Relaxed structures from a DFT study of an O vacancy holding one H in amorphous InGaZnO4

They can include metastable forms and reference structures, such as a clean host or a free molecule. Learned potentials proposed many of the starting structures, and made any amorphous part.

A periodic cell (Ga24HIn24O95Zn24, charge +1), relaxed in HSE06:
168
Lattice="12.855 0 0 0 12.855 0 0 0 12.855" pbc="T T T"
O 5.565 7.434 0.173
O 11.203 8.648 0.319
O 8.299 7.398 0.432
O 0.838 7.845 0.422
O 3.031 10.008 0.5
In 2.833 7.95 0.603
Zn 4.784 10.794 0.817
O 0.784 4.016 0.945
In 7.913 11.522 0.869
O 0.182 10.907 0.999
Ga 5.86 0.739 1.12
Zn 11.164 10.476 1.112
Zn 8.007 3.337 1.21
Ga 6.704 8.535 1.191
In 5.113 5.721 1.313
Ga 10.231 0.964 1.422
Zn 0.649 0.509 1.487
In 11.664 4.103 1.485
Zn 2.372 3.187 1.629
O 11.141 6.029 1.581
Zn 12.319 7.467 1.684
O 4.345 1.644 1.781
O 9.918 2.808 1.771
Zn 9.389 6.688 1.92
O 8.067 9.662 1.891
O 6.638 4.52 1.964
O 6.129 11.996 2.021
O 2.165 12.196 2.128
O 11.739 0.377 2.217
O 6.974 1.893 2.154
O 3.568 6.935 2.217
O 5.357 9.466 2.232
O 8.991 12.759 2.297
O 3.771 4.308 2.437
In 1.217 10.513 2.802
O 1.552 1.843 2.895
O 6.338 7.015 2.862
In 5.439 3.055 3.035
O 10.539 10.528 3.011
O 0.135 8.591 3.165
In 3.256 0.641 3.273
O 8.92 5.252 3.294
Zn 4.711 8.094 3.44
Ga 9.061 9.464 3.376
O 9.928 7.869 3.482
Zn 7.905 0.867 3.603
O 11.899 3.758 3.623
O 1.322 6.065 3.649
Ga 3.232 5.646 3.683
Ga 7.139 5.574 3.717
O 2.66 9.197 3.709
In 6.092 10.826 3.724
Zn 11.041 12.306 3.831
Zn 10.1 2.91 3.901
Ga 1.488 7.845 4.194
Zn 11.617 9.395 4.22
O 12.792 11.175 4.403
O 4.264 11.985 4.407
In 0.223 1.921 4.499
Ga 0.132 4.96 4.542
O 4.344 2.016 4.587
O 11.117 1.278 4.716
O 8.481 2.359 4.718
O 6.237 4.255 4.702
O 7.898 9.893 4.736
In 9.889 6.265 4.842
O 6.913 12.544 4.908
O 5.261 9.265 5.006
Zn 3.554 10.296 5.088
O 1.177 3.644 5.32
O 11.874 6.08 5.449
O 7.837 6.679 5.434
In 5.181 0.491 5.792
Zn 4.787 3.659 5.83
O 1.012 0.613 5.944
O 9.956 11.858 5.903
H 3.377 5.459 5.961
O 1.355 7.957 6.023
O 11.047 8.927 5.965
Zn 8.083 11.485 6.028
Ga 0.635 11.701 6.032
In 6.909 8.496 6.07
O 2.191 10.792 6.341
Zn 10.472 0.918 6.529
In 7.761 2.877 6.54
O 9.614 4.927 6.521
Zn 12.395 7.658 6.59
O 3.539 4.904 6.766
Ga 10.719 10.493 6.848
O 5.691 2.288 6.926
Ga 1.894 3.834 7.019
Ga 8.05 5.817 7.19
Ga 2.098 9.177 7.191
O 8.682 1.183 7.389
O 6.247 6.966 7.429
O 3.951 9.026 7.439
O 7.113 10.278 7.443
O 12.313 11.203 7.411
Zn 11.353 5.176 7.496
O 11.802 1.849 7.626
O 0.559 4.794 7.729
O 4.646 12.645 7.652
O 2.506 2.329 7.833
Zn 0.828 1.164 7.883
In 4.374 7.04 8.042
O 7.424 4.28 8.066
O 8.681 7.216 8.191
In 5.077 10.693 8.214
O 11.89 6.969 8.277
O 9.81 9.996 8.356
In 4.419 1.86 8.584
O 1.143 9.283 8.709
O 2.589 7.022 8.897
In 10.323 7.996 9.117
Ga 8.568 1.083 9.194
Ga 11.434 2.681 9.196
Ga 8.214 10.569 9.159
O 1.043 12.586 9.273
O 11.264 4.512 9.396
In 0.891 5.921 9.393
Zn 7.225 7.402 9.424
In 12.64 10.662 9.484
O 6.911 1.672 9.814
O 6.456 11.184 9.818
Zn 2.795 12.083 9.76
O 9.826 2.16 9.933
O 4.737 3.54 9.853
O 3.79 10.495 9.877
O 8.915 12.234 9.924
O 5.384 8.034 9.95
In 6.818 3.83 10.117
O 0.052 2.146 10.164
In 2.633 8.81 10.15
O 4.089 0.69 10.299
O 8.156 9.079 10.37
O 11.343 9.146 10.522
O 6.725 5.892 10.64
O 1.843 4.496 10.664
O 11.794 12.067 10.807
In 6.073 0.038 10.955
Ga 0.294 0.467 10.98
Ga 11.146 5.478 10.989
O 12.621 6.608 11.012
O 9.756 6.69 10.982
Zn 6.117 9.568 10.966
Ga 3.518 3.978 11.188
O 0.987 9.732 11.26
Ga 5.054 6.764 11.37
Ga 10.087 12.295 11.398
O 3.289 7.468 11.533
O 1.969 12.401 11.732
Zn 9.755 2.763 11.781
Ga 12.579 8.342 11.838
In 0.618 3.277 11.881
Zn 8.182 5.886 11.997
In 9.484 8.734 12.023
Ga 3.295 0.822 12.072
O 8.126 3.88 12.053
O 11.297 4.016 12.136
O 4.547 5.114 12.188
O 2.904 2.579 12.316
O 10.043 0.938 12.454
O 7.199 0.38 12.633
O 0.295 1.322 12.636
O 9.646 10.92 12.596
O 6.473 10.08 12.726
Ga 1.563 10.831 12.656
O 4.672 12.657 12.687

A periodic cell (Ga24HIn24O95Zn24, charge +1), relaxed in r2SCAN:
168
Lattice="12.855 0 0 0 12.855 0 0 0 12.855" pbc="T T T"
O 5.479 7.489 0.188
O 11.291 8.694 0.31
O 8.264 7.477 0.41
O 0.854 7.751 0.367
In 2.858 7.881 0.498
O 2.915 9.973 0.662
Zn 4.736 10.802 0.854
In 7.95 11.574 0.937
O 0.834 4.031 1.001
O 0.214 11.05 1.027
Ga 5.852 0.76 1.137
Zn 7.989 3.372 1.13
Zn 11.244 10.48 1.141
Ga 6.691 8.569 1.239
In 5.154 5.761 1.385
O 11.12 6.074 1.358
Zn 0.687 0.424 1.508
Ga 10.321 1.086 1.506
In 11.675 4.15 1.462
Zn 12.315 7.484 1.644
O 9.877 2.902 1.743
O 4.38 1.71 1.829
Zn 2.389 3.231 1.785
Zn 9.403 6.692 1.82
O 7.022 1.936 2.105
O 6.714 4.572 2.082
O 7.942 9.775 2.119
O 6.202 12.075 2.1
O 2.309 12.241 2.073
O 3.573 6.955 2.216
O 5.285 9.505 2.237
O 9.102 12.842 2.417
O 11.836 0.636 2.461
O 3.815 4.35 2.662
In 1.474 10.463 2.692
O 6.413 7.108 2.832
O 1.581 1.853 2.953
O 10.569 10.576 3.013
In 5.514 3.068 3.076
O 0.213 8.569 3.084
In 3.285 0.663 3.331
O 9.925 7.843 3.326
O 9.066 5.206 3.357
Ga 9.137 9.464 3.447
Zn 4.663 8.161 3.483
Zn 7.893 0.952 3.629
O 11.827 3.851 3.576
Ga 7.304 5.703 3.687
In 6.229 10.782 3.72
Ga 3.313 5.795 3.787
O 1.454 6.035 3.81
O 2.739 9.158 3.843
Zn 10.695 12.427 3.833
Zn 9.823 3.226 3.897
Ga 1.456 7.858 4.245
Zn 11.799 9.548 4.165
In 12.796 1.888 4.307
O 0.147 11.111 4.278
O 4.322 11.983 4.433
O 4.49 1.992 4.613
Ga 0.139 4.929 4.558
O 10.725 1.51 4.713
O 8.052 2.64 4.653
O 6.011 4.649 4.777
H 5.372 5.383 4.92
In 10.032 6.423 4.853
O 8.046 9.851 4.88
O 7.032 12.541 4.929
O 5.365 9.301 5.031
Zn 3.654 10.307 5.207
O 0.935 3.512 5.382
O 12.014 6.224 5.36
O 7.914 6.651 5.399
In 5.276 0.409 5.84
O 11.006 8.893 5.777
O 10.072 11.883 5.835
O 0.698 0.644 5.872
Zn 4.581 3.446 5.943
Ga 0.626 11.706 5.936
O 1.355 8.015 6.08
Zn 8.17 11.482 6.092
In 6.977 8.468 6.177
O 2.25 10.971 6.377
O 3.37 4.727 6.531
O 9.775 4.975 6.481
Zn 10.501 0.933 6.551
In 7.732 2.757 6.664
Zn 12.382 7.723 6.658
Ga 10.753 10.427 6.763
In 3.843 6.791 6.892
O 5.681 2.247 7.002
Ga 1.809 3.795 6.991
Ga 8.21 5.745 7.131
O 5.887 6.943 7.201
Ga 2.017 9.365 7.186
O 12.417 10.958 7.331
O 8.673 1.053 7.42
O 3.858 9.032 7.395
O 7.126 10.327 7.472
Zn 11.438 5.192 7.564
O 11.756 1.794 7.705
O 4.658 12.629 7.698
Zn 0.771 1.113 7.833
O 2.435 2.247 7.798
O 0.571 4.853 7.813
O 7.517 4.283 8.078
O 8.332 7.323 8.075
O 11.546 7.052 8.176
In 5.109 10.655 8.24
O 9.779 10.034 8.254
In 4.332 1.81 8.631
O 2.881 6.779 8.73
O 1.208 9.106 8.759
Zn 6.612 7.168 9.018
In 10.031 8.026 9.13
Ga 8.239 10.617 9.169
O 0.994 12.538 9.236
Ga 8.588 1.035 9.251
Ga 11.429 2.658 9.261
O 11.162 4.469 9.386
In 1.2 5.877 9.493
In 12.676 10.539 9.501
Zn 2.739 12.041 9.728
O 6.926 1.639 9.821
In 3.049 8.598 9.827
O 4.755 3.445 9.932
O 3.786 10.517 9.855
O 6.49 11.162 9.865
O 9.824 2.117 10.007
O 8.956 12.22 10
In 6.827 3.788 10.143
O 5.367 8.176 10.107
O 0.071 2.127 10.203
O 4.061 0.632 10.353
O 8.312 9.143 10.372
O 11.319 9.087 10.492
O 6.645 5.885 10.567
O 1.935 4.408 10.764
O 11.805 12.004 10.833
Ga 11.191 5.474 10.94
O 12.687 6.57 10.904
In 6.056 0.004 10.98
Ga 0.283 0.425 10.982
O 9.774 6.676 10.975
Zn 6.364 9.509 11.048
O 0.994 9.688 11.228
Ga 3.599 3.896 11.309
Ga 5.045 6.725 11.379
O 3.219 7.279 11.422
Ga 10.131 12.305 11.473
O 1.95 12.356 11.709
Zn 9.777 2.784 11.829
Ga 12.642 8.295 11.755
Zn 8.159 5.98 11.878
In 0.661 3.211 11.954
O 8.127 3.937 12.035
In 9.572 8.782 12.028
Ga 3.267 0.751 12.123
O 11.348 4.003 12.115
O 4.634 5.049 12.298
O 2.912 2.511 12.406
O 10.09 0.953 12.544
Ga 1.518 10.77 12.595
O 7.197 0.409 12.651
O 0.259 1.254 12.679
O 9.682 10.95 12.702
O 6.532 10.116 12.804
O 4.656 12.6 12.763

A periodic cell (Ga24HIn24O95Zn24, charge +1), relaxed in HSE06:
168
Lattice="12.855 0 0 0 12.855 0 0 0 12.855" pbc="T T T"
O 5.513 7.478 0.187
O 0.845 7.721 0.337
O 11.287 8.685 0.292
O 8.28 7.457 0.381
In 2.831 7.877 0.477
O 2.918 9.957 0.647
Zn 4.74 10.766 0.811
In 7.962 11.561 0.93
O 0.803 4.025 1.005
O 0.209 11.034 1.043
Ga 5.867 0.737 1.147
Zn 7.975 3.376 1.13
Zn 11.231 10.47 1.134
Ga 6.708 8.576 1.211
In 5.155 5.779 1.386
O 11.123 6.072 1.426
Zn 0.667 0.422 1.514
Ga 10.31 1.088 1.514
In 11.652 4.153 1.46
Zn 12.326 7.486 1.63
O 9.873 2.905 1.741
O 4.389 1.68 1.828
Zn 9.404 6.719 1.824
Zn 2.306 3.308 1.905
O 8.017 9.727 2.008
O 7.008 1.944 2.108
O 6.679 4.565 2.082
O 6.262 12.077 2.124
O 2.272 12.235 2.105
O 3.57 6.96 2.185
O 5.33 9.522 2.237
O 9.101 12.848 2.425
O 11.826 0.644 2.459
O 3.795 4.364 2.693
In 1.427 10.476 2.721
O 6.404 7.096 2.838
O 1.58 1.858 2.998
In 5.482 3.065 3.046
O 10.551 10.574 3.009
O 0.2 8.575 3.088
In 3.282 0.665 3.312
O 9.039 5.207 3.362
O 9.893 7.851 3.352
Ga 9.11 9.472 3.421
Zn 4.662 8.179 3.457
Zn 7.868 0.945 3.629
O 11.834 3.843 3.569
Ga 7.286 5.696 3.693
In 6.178 10.813 3.741
Ga 3.317 5.831 3.795
O 1.458 6.043 3.814
O 2.712 9.166 3.82
Zn 10.703 12.428 3.832
Zn 9.832 3.211 3.909
Ga 1.439 7.865 4.249
Zn 11.767 9.539 4.159
In 12.803 1.893 4.344
O 0.113 11.112 4.303
O 4.304 11.999 4.426
Ga 0.125 4.941 4.545
O 4.493 1.992 4.598
O 10.756 1.5 4.727
O 8.08 2.617 4.683
O 6.005 4.642 4.774
In 10.015 6.409 4.838
O 7.978 9.864 4.816
H 5.384 5.377 4.939
O 5.329 9.318 5.028
O 6.999 12.552 4.955
Zn 3.616 10.317 5.181
O 12.005 6.26 5.298
O 0.906 3.536 5.399
O 7.907 6.654 5.417
In 5.248 0.421 5.837
O 10.994 8.924 5.786
O 0.708 0.633 5.884
Zn 4.575 3.444 5.929
O 10.05 11.877 5.853
Ga 0.611 11.7 5.954
O 1.335 8.036 6.079
In 6.939 8.467 6.144
Zn 8.152 11.46 6.073
O 2.23 10.953 6.37
O 3.364 4.733 6.504
O 9.805 4.997 6.474
Zn 10.496 0.94 6.564
Zn 12.35 7.725 6.629
In 7.702 2.736 6.67
Ga 10.752 10.441 6.784
In 3.843 6.79 6.867
O 5.657 2.242 7.01
Ga 1.808 3.815 6.99
Ga 8.245 5.739 7.134
O 5.868 6.969 7.186
Ga 2.015 9.358 7.198
O 8.684 1.085 7.442
O 3.854 9.033 7.416
O 12.411 10.966 7.362
O 7.109 10.3 7.454
Zn 11.447 5.203 7.592
O 11.771 1.783 7.72
O 4.646 12.627 7.681
Zn 0.787 1.108 7.844
O 2.441 2.268 7.796
O 0.589 4.866 7.839
O 7.526 4.274 8.059
O 8.338 7.285 8.109
O 11.528 7.067 8.159
O 9.753 10.02 8.244
In 5.12 10.671 8.223
In 4.312 1.805 8.636
O 2.89 6.77 8.706
O 1.257 9.139 8.797
Zn 6.606 7.135 9.002
In 10.03 8.026 9.127
Ga 8.249 10.619 9.176
Ga 8.613 1.041 9.265
Ga 11.454 2.647 9.271
O 1.025 12.536 9.254
O 11.159 4.451 9.388
In 1.239 5.87 9.511
In 12.694 10.541 9.523
O 6.96 1.645 9.847
In 3.126 8.578 9.78
O 6.509 11.183 9.842
Zn 2.761 12.011 9.763
O 4.764 3.426 9.939
O 3.832 10.501 9.852
O 9.865 2.092 10.025
O 8.972 12.222 9.998
In 6.829 3.778 10.133
O 5.39 8.153 10.109
O 0.093 2.132 10.217
O 4.098 0.615 10.35
O 8.32 9.156 10.384
O 11.314 9.088 10.474
O 6.639 5.855 10.56
O 1.949 4.421 10.795
O 11.814 12.024 10.819
Ga 11.21 5.473 10.923
O 12.695 6.578 10.868
In 6.081 0.006 10.98
Ga 0.305 0.425 10.98
O 9.794 6.672 10.963
Zn 6.373 9.519 11.02
Ga 3.616 3.889 11.318
O 0.948 9.717 11.257
Ga 5.061 6.721 11.389
O 3.244 7.304 11.412
Ga 10.145 12.315 11.472
Ga 12.634 8.297 11.736
O 1.973 12.349 11.723
Zn 9.795 2.788 11.832
Zn 8.175 5.968 11.849
In 0.688 3.198 11.967
O 8.131 3.926 12.029
In 9.574 8.777 12.023
Ga 3.292 0.743 12.119
O 11.363 4.019 12.117
O 4.627 5.059 12.308
O 2.924 2.493 12.367
O 10.096 0.951 12.555
Ga 1.517 10.773 12.615
O 7.201 0.384 12.656
O 0.288 1.248 12.674
O 9.689 10.955 12.687
O 6.512 10.122 12.783
O 4.673 12.595 12.769
